Relaxed point defects in Nb4AlC2 (Cmcm)

Each is one defect in a periodic cell, named by the atoms that it adds and removes. Nearby atoms may have rearranged, and its site needn't be the most stable one. Unless it was free, the lattice is the bulk crystal's, which may come from another functional.

N in place of one C atom (Al10C19NNb40), relaxed in PBEsol:
70
Lattice="-8.149 -5.2591 0 16.2979 0 0 0 0 11.2399" pbc="T T T"
Nb -8.149 -5.258 0
Nb -4.892 -5.257 0.004
Nb -1.639 -5.256 -0.001
Nb 1.639 -5.256 -0.001
Nb 4.892 -5.257 0.004
C -1.628 -1.427 0.686
C 1.628 -1.427 0.686
C 4.883 -1.424 0.684
N 8.149 -1.431 0.686
C 11.414 -1.424 0.684
Nb -3.26 -2.761 1.2
Nb 0 -2.76 1.199
Nb 3.26 -2.761 1.2
Nb 6.526 -2.753 1.196
Nb 9.772 -2.753 1.196
Al -4.891 -4.127 2.809
Al -1.626 -4.133 2.811
Al 1.626 -4.133 2.811
Al 4.891 -4.127 2.809
Al 8.149 -4.131 2.812
Nb 1.629 -0.897 2.81
Nb 4.889 -0.898 2.809
Nb 8.149 -0.912 2.788
Nb 11.408 -0.898 2.809
Nb 14.669 -0.897 2.81
Nb -3.258 -2.761 4.42
Nb 0 -2.759 4.421
Nb 3.258 -2.761 4.42
Nb 6.518 -2.757 4.419
Nb 9.78 -2.757 4.419
C -1.63 -1.426 4.935
C 1.63 -1.426 4.935
C 4.888 -1.426 4.935
C 8.149 -1.424 4.926
C 11.41 -1.426 4.935
Nb 8.149 -5.257 5.619
Nb 3.259 0 5.618
Nb 6.521 -0.001 5.616
Nb 9.777 -0.001 5.616
Nb 13.039 0 5.618
C -3.259 -3.835 6.305
C 0 -3.836 6.305
C 3.259 -3.835 6.305
C 6.52 -3.831 6.304
C 9.778 -3.831 6.304
Nb -1.629 -2.503 6.818
Nb 1.629 -2.503 6.818
Nb 4.888 -2.5 6.819
Nb 8.149 -2.497 6.82
Nb 11.41 -2.5 6.819
Nb -6.523 -4.352 8.435
Nb -3.259 -4.365 8.431
Nb 0 -4.366 8.432
Nb 3.259 -4.365 8.431
Nb 6.523 -4.352 8.435
Al 0 -1.129 8.429
Al 3.254 -1.129 8.429
Al 6.519 -1.135 8.432
Al 9.779 -1.135 8.432
Al 13.044 -1.129 8.429
Nb -1.628 -2.502 10.043
Nb 1.628 -2.502 10.043
Nb 4.884 -2.5 10.043
Nb 11.414 -2.5 10.043
Nb 8.149 -2.488 10.057
C -3.258 -3.837 10.556
C 0 -3.84 10.558
C 3.258 -3.837 10.556
C 6.518 -3.83 10.557
C 9.78 -3.83 10.557
